Relaxed structures from a DFT study of gaseous NbO(OMe); name: methoxooxoniobium

They can include metastable forms and fragments. An ion may have rearranged or come apart. Learned potentials proposed many of the starting structures.

The neutral form of NbO(OMe) (1 C, 3 H, 1 Nb and 2 O atoms, triplet), relaxed in ωB97X-D3(BJ):
7
pbc="F F F"
Nb -1.054 -0.569 -1.808
O 0.145 -0.176 -2.939
C 0.22 0.167 0.985
O -0.71 -0.286 0.032
H 0.417 1.235 0.85
H 1.164 -0.379 0.891
H -0.183 0.007 1.989

The cation of NbO(OMe) (1 C, 3 H, 1 Nb and 2 O atoms, charge +1, doublet), relaxed in ωB97X-D3(BJ):
7
pbc="F F F"
Nb -0.292 -0.28 2.143
O -1.842 -0.767 1.812
C 0.419 0.214 -0.876
O 0.479 0.113 0.558
H -0.566 -0.11 -1.212
H 1.202 -0.424 -1.284
H 0.6 1.255 -1.14

The anion of NbO(OMe) (1 C, 3 H, 1 Nb and 2 O atoms, charge -1, quartet), relaxed in ωB97X-D3(BJ):
7
pbc="F F F"
Nb -0.98 -0.306 -1.902
O 0.15 -0.712 -3.163
C 0.191 0.205 1.033
O -0.777 0.1 0.05
H 0.319 1.25 1.362
H 1.177 -0.152 0.695
H -0.08 -0.385 1.925
